Relaxed structures from a DFT study of Ce in place of Hf at the 180° domain wall on (010) in polar orthorhombic (Pca21) HfO2

They can include metastable forms and reference structures, such as a clean host or a free molecule. Learned potentials proposed many of the starting structures, and made any amorphous part.

The defect with the wall at one place (CeHf71O144), relaxed in r2SCAN+rVV10:
216
Lattice="5.0433 5.2312 0 -5.0433 5.2312 0 -0.0006 0.0002 45.3435" pbc="T T T"
O -1.309 1.552 0.008
O 1.217 3.771 0.011
O -1.305 4.084 0.005
O 3.738 4.084 0.005
O -3.83 6.302 0.005
O 1.213 6.302 0.005
O -1.309 6.783 0.008
O 1.217 9.002 0.011
Hf 0.03 2.527 1.219
Hf -2.494 5.322 1.218
Hf 2.549 5.322 1.218
Hf 0.03 7.758 1.219
O 1.753 1.889 2.239
O -0.767 5.955 2.237
O 4.276 5.955 2.237
O 1.753 7.12 2.239
O -0.844 3.372 2.831
O -3.364 4.472 2.831
O 1.679 4.472 2.831
O -0.843 8.604 2.831
Hf -2.575 2.766 3.884
Hf 2.469 2.766 3.884
Hf -0.053 5.078 3.883
Hf -0.053 10.309 3.883
O -1.3 1.411 4.867
O -3.822 6.432 4.868
O 1.222 6.432 4.868
O -1.3 6.642 4.867
O 1.222 3.825 5.244
O -1.299 4.018 5.244
O 3.744 4.018 5.244
O 1.222 9.056 5.244
Hf -0.04 2.449 6.225
Hf -2.562 5.393 6.226
Hf 2.482 5.393 6.226
Hf -0.04 7.68 6.225
O 1.784 1.922 7.207
O -0.737 5.919 7.207
O 4.306 5.919 7.207
O 1.784 7.153 7.207
O -0.745 3.303 7.922
O -3.266 4.536 7.922
O 1.778 4.536 7.922
O -0.745 8.535 7.922
Hf -2.573 2.781 8.905
Hf 2.471 2.781 8.905
Hf -0.051 5.058 8.904
Hf -0.051 10.289 8.905
O -1.312 1.386 9.867
O -3.833 6.452 9.867
O 1.21 6.451 9.867
O -1.312 6.617 9.867
O 1.211 3.836 10.274
O -1.31 4.002 10.274
O 3.733 4.001 10.274
O 1.211 9.067 10.274
Hf -0.052 2.441 11.233
Hf -2.574 5.396 11.233
Hf 2.47 5.396 11.233
Hf -0.052 7.671 11.233
O 1.781 1.923 12.213
O -0.74 5.913 12.214
O 4.304 5.912 12.212
O 1.782 7.154 12.213
O -0.741 3.295 12.938
O -3.262 4.539 12.938
O 1.782 4.539 12.938
O -0.74 8.526 12.938
Hf -2.576 2.78 13.915
Hf 2.467 2.779 13.915
Hf -0.055 5.054 13.915
Hf -0.055 10.286 13.914
O -1.317 1.382 14.874
O -3.837 6.45 14.877
O 1.205 6.45 14.877
O -1.317 6.614 14.879
O 1.206 3.832 15.284
O -1.316 4 15.283
O 3.728 3.998 15.282
O 1.206 9.065 15.286
Hf -0.059 2.436 16.242
Hf -2.582 5.391 16.245
Hf 2.466 5.392 16.243
Hf -0.058 7.671 16.241
O 1.764 1.914 17.234
O -0.754 5.919 17.231
O 4.298 5.908 17.22
O 1.769 7.147 17.225
O -0.755 3.301 17.936
O 1.771 4.532 17.942
O -0.743 8.529 17.944
O -3.263 4.543 17.955
Hf -2.582 2.769 18.921
Hf 2.479 2.77 18.922
Hf -0.056 5.045 18.913
Hf -0.055 10.294 18.933
O -1.319 1.393 19.864
O -3.836 6.439 19.943
O 1.196 6.432 19.897
O -1.32 6.612 19.91
O 1.208 3.791 20.278
O -1.305 3.998 20.297
O 3.724 4.016 20.276
O 1.208 9.038 20.294
Hf -0.076 2.452 21.265
Hf -2.563 5.366 21.263
Hf 2.414 5.362 21.251
Hf -0.061 7.667 21.274
O 4.104 6.006 22.225
O -0.837 5.933 22.306
O 1.634 7.039 22.36
O 1.589 1.722 22.455
O -3.158 4.373 22.896
O 1.746 4.451 22.905
O -0.831 8.524 22.887
O -0.712 3.251 22.989
Ce -4.94 5.246 23.922
Hf -2.483 2.665 23.979
Hf 2.551 2.717 23.994
Hf 0.039 5.134 23.96
O 1.262 6.372 25.145
O -1.24 6.69 25.148
O 1.219 3.735 25.186
O 3.718 4.122 25.211
O -1.287 4.159 25.192
O 1.276 8.901 25.232
O -1.306 1.49 25.302
O -3.736 6.495 25.356
Hf -0.072 2.745 26.443
Hf 2.426 5.162 26.416
Hf -0.121 7.947 26.414
Hf -2.592 5.117 26.455
O -4.358 4.537 27.434
O 0.693 4.539 27.438
O -1.81 3.366 27.472
O 3.211 3.35 27.452
O -1.75 6.017 28.042
O 0.77 7.11 28.026
O 0.732 1.902 28.096
O 3.266 5.989 28.065
Hf -0.028 0.17 29.096
Hf -0.02 5.404 29.099
Hf -2.55 7.715 29.106
Hf 2.5 7.704 29.1
O 1.222 3.843 30.083
O -1.297 4.047 30.084
O 3.743 4.043 30.086
O 1.221 9.066 30.076
O -1.302 1.417 30.467
O -3.821 6.458 30.47
O 1.219 6.462 30.456
O -1.299 6.65 30.456
Hf -0.04 2.796 31.44
Hf -2.562 5.08 31.439
Hf 2.481 5.083 31.442
Hf -0.04 8.029 31.44
O -1.867 3.319 32.423
O 3.175 3.321 32.423
O -4.388 4.554 32.423
O 0.655 4.556 32.424
O 0.655 1.939 33.14
O -1.863 5.938 33.136
O 3.179 5.936 33.141
O 0.659 7.168 33.136
Hf -0.037 0.182 34.12
Hf -0.038 5.414 34.12
Hf -2.56 7.692 34.119
Hf 2.484 7.692 34.12
O 1.221 3.852 35.085
O -1.301 4.021 35.084
O 3.743 4.021 35.085
O 1.221 9.083 35.084
O -1.302 1.405 35.489
O -3.823 6.467 35.488
O 1.22 6.468 35.488
O -1.302 6.636 35.488
Hf -0.039 2.797 36.45
Hf -2.561 5.074 36.449
Hf 2.482 5.075 36.449
Hf -0.04 8.028 36.45
O -1.867 3.32 37.436
O 3.176 3.32 37.436
O -4.388 4.55 37.436
O 0.655 4.551 37.436
O 0.646 1.936 38.149
O -1.875 5.933 38.149
O 3.168 5.933 38.149
O 0.646 7.167 38.149
Hf -0.052 0.175 39.129
Hf -0.052 5.406 39.129
Hf -2.574 7.693 39.128
Hf 2.469 7.693 39.128
O 1.209 3.837 40.113
O -1.313 4.03 40.113
O 3.731 4.03 40.113
O 1.209 9.068 40.113
O -1.315 1.424 40.489
O -3.836 6.443 40.49
O 1.207 6.443 40.49
O -1.315 6.655 40.489
Hf -0.039 2.777 41.47
Hf -2.56 5.088 41.469
Hf 2.483 5.088 41.469
Hf -0.039 8.008 41.47
O -1.768 3.385 42.527
O -4.289 4.481 42.527
O 0.754 4.481 42.527
O -1.768 8.616 42.528
O 0.673 1.899 43.119
O -1.847 5.966 43.117
O 3.196 5.966 43.117
O 0.673 7.13 43.119
Hf 2.399 2.533 44.135
Hf -0.125 5.328 44.134
Hf 4.918 5.328 44.134
Hf 2.399 7.764 44.135

The defect with the wall at one place (CeHf71O144), relaxed in r2SCAN+rVV10:
216
Lattice="5.0433 5.2312 0 -5.0433 5.2312 0 -0.0006 0.0002 45.3435" pbc="T T T"
O -1.309 1.551 0.007
O 1.217 3.77 0.009
O -1.305 4.083 0.01
O 3.739 4.082 0.01
O -3.83 6.301 0.007
O 1.213 6.301 0.007
O -1.309 6.782 0.007
O 1.217 9.001 0.009
Hf 0.029 2.529 1.219
Hf -2.493 5.324 1.22
Hf 2.55 5.324 1.22
Hf 0.029 7.76 1.219
O 1.755 1.894 2.238
O -0.767 5.959 2.238
O 4.276 5.959 2.238
O 1.755 7.125 2.238
O -0.842 3.376 2.833
O -3.363 4.476 2.833
O 1.68 4.477 2.833
O -0.842 8.607 2.833
Hf -2.575 2.77 3.885
Hf 2.469 2.77 3.884
Hf -0.053 5.082 3.884
Hf -0.053 10.313 3.885
O -1.301 1.415 4.867
O -3.822 6.437 4.867
O 1.221 6.437 4.867
O -1.301 6.646 4.867
O 1.222 3.829 5.245
O -1.3 4.022 5.245
O 3.743 4.022 5.245
O 1.222 9.061 5.245
Hf -0.04 2.453 6.225
Hf -2.562 5.398 6.225
Hf 2.481 5.398 6.225
Hf -0.04 7.685 6.225
O 1.785 1.927 7.207
O -0.737 5.924 7.207
O 4.307 5.924 7.207
O 1.785 7.159 7.207
O -0.744 3.309 7.922
O -3.266 4.542 7.922
O 1.778 4.542 7.922
O -0.744 8.54 7.922
Hf -2.573 2.787 8.904
Hf 2.47 2.787 8.904
Hf -0.052 5.064 8.904
Hf -0.052 10.295 8.904
O -1.312 1.392 9.865
O -3.834 6.459 9.865
O 1.209 6.458 9.866
O -1.312 6.623 9.865
O 1.21 3.843 10.273
O -1.311 4.008 10.273
O 3.732 4.007 10.273
O 1.21 9.074 10.273
Hf -0.052 2.447 11.231
Hf -2.574 5.404 11.231
Hf 2.469 5.403 11.231
Hf -0.052 7.678 11.231
O 1.783 1.931 12.209
O -0.739 5.919 12.21
O 4.305 5.919 12.209
O 1.783 7.162 12.21
O -0.74 3.303 12.937
O -3.262 4.548 12.937
O 1.782 4.548 12.937
O -0.739 8.533 12.937
Hf -2.578 2.79 13.912
Hf 2.466 2.788 13.913
Hf -0.056 5.062 13.913
Hf -0.056 10.293 13.911
O -1.318 1.389 14.869
O -3.839 6.46 14.87
O 1.204 6.461 14.872
O -1.318 6.621 14.874
O 1.206 3.845 15.283
O -1.317 4.007 15.282
O 3.727 4.005 15.281
O 1.205 9.077 15.284
Hf -0.058 2.444 16.237
Hf -2.582 5.404 16.24
Hf 2.467 5.404 16.238
Hf -0.058 7.68 16.237
O 1.779 1.933 17.216
O -0.746 5.923 17.22
O 4.309 5.912 17.209
O 1.78 7.163 17.214
O -0.748 3.306 17.936
O 1.776 4.547 17.945
O -0.737 8.534 17.947
O -3.262 4.557 17.954
Hf -2.589 2.79 18.918
Hf 2.469 2.789 18.918
Hf -0.061 5.053 18.909
Hf -0.064 10.3 18.931
O -1.333 1.39 19.839
O -3.842 6.472 19.9
O 1.189 6.463 19.871
O -1.325 6.613 19.887
O 1.204 3.832 20.291
O -1.312 3.992 20.291
O 3.717 4.002 20.283
O 1.204 9.082 20.308
Hf -0.069 2.453 21.241
Hf -2.553 5.405 21.244
Hf 2.42 5.395 21.24
Hf -0.051 7.661 21.25
O 4.212 5.941 22.13
O -0.721 5.884 22.223
O 1.687 1.823 22.341
O 1.752 7.135 22.265
O -3.095 4.466 22.948
O -0.795 8.477 22.926
O -0.673 3.243 23.009
O 1.809 4.519 22.969
Ce 0.017 10.363 23.902
Hf -2.524 2.748 23.978
Hf 2.482 2.777 23.996
Hf -0.026 5.063 23.963
O -1.258 6.622 24.94
O 1.249 6.428 24.96
O -1.303 1.465 25.068
O -3.738 6.505 25.075
O 1.225 3.84 25.338
O -1.268 4.046 25.335
O 3.724 3.964 25.397
O 1.287 9.017 25.366
Hf 2.485 5.384 26.35
Hf -0.036 7.693 26.332
Hf -0.02 2.497 26.381
Hf -2.522 5.372 26.368
O -0.822 5.998 27.398
O 4.209 5.997 27.419
O 1.679 7.073 27.415
O 1.678 1.838 27.462
O -0.774 3.365 27.998
O -3.271 4.496 27.997
O 1.754 4.493 27.983
O -0.738 8.57 28
Hf -2.485 2.7 29.018
Hf 2.582 2.716 29.022
Hf 0.049 5.151 29.023
Hf 0.058 10.382 29.013
O -1.289 1.474 30.234
O 1.235 3.693 30.228
O -1.286 4.169 30.235
O 3.762 4.177 30.232
O 1.236 6.387 30.232
O -1.283 6.699 30.231
O 1.236 8.917 30.236
O -3.812 6.386 30.253
Hf -0.102 2.711 31.443
Hf -2.626 5.141 31.448
Hf 2.419 5.147 31.446
Hf -0.106 7.945 31.448
O -1.83 3.342 32.467
O 3.209 3.343 32.461
O 0.692 4.512 32.464
O 0.69 9.739 32.469
O 0.756 1.864 33.064
O -1.762 5.994 33.059
O 3.281 5.991 33.062
O 0.761 7.093 33.058
Hf -0.03 0.156 34.113
Hf -0.03 5.386 34.11
Hf -2.553 7.7 34.11
Hf 2.492 7.7 34.111
O 1.215 3.821 35.096
O -1.307 4.034 35.097
O 3.736 4.034 35.095
O 1.215 9.052 35.097
O -1.308 1.41 35.472
O -3.829 6.445 35.472
O 1.213 6.444 35.47
O -1.308 6.642 35.47
Hf -0.046 2.783 36.453
Hf -2.568 5.072 36.453
Hf 2.475 5.072 36.453
Hf -0.047 8.013 36.453
O -1.863 3.316 37.443
O 3.18 3.316 37.442
O 0.658 4.538 37.442
O 0.658 9.77 37.442
O 0.655 1.923 38.144
O -1.866 5.932 38.144
O 3.177 5.932 38.144
O 0.655 7.154 38.144
Hf -0.051 0.166 39.129
Hf -0.051 5.397 39.13
Hf -2.573 7.688 39.129
Hf 2.47 7.688 39.129
O 1.208 3.828 40.116
O -1.313 4.026 40.116
O 3.73 4.026 40.116
O 1.208 9.059 40.116
O -1.315 1.419 40.489
O -3.837 6.435 40.489
O 1.206 6.435 40.489
O -1.315 6.65 40.489
Hf -0.039 2.77 41.472
Hf -2.561 5.083 41.472
Hf 2.482 5.083 41.472
Hf -0.039 8.002 41.472
O -1.768 3.379 42.529
O -4.289 4.474 42.529
O 0.754 4.474 42.529
O -1.768 8.611 42.529
O 0.675 1.892 43.119
O -1.847 5.961 43.119
O 3.197 5.961 43.119
O 0.675 7.123 43.119
Hf 2.398 2.529 44.136
Hf -0.123 5.323 44.136
Hf 4.92 5.324 44.136
Hf 2.398 7.761 44.136
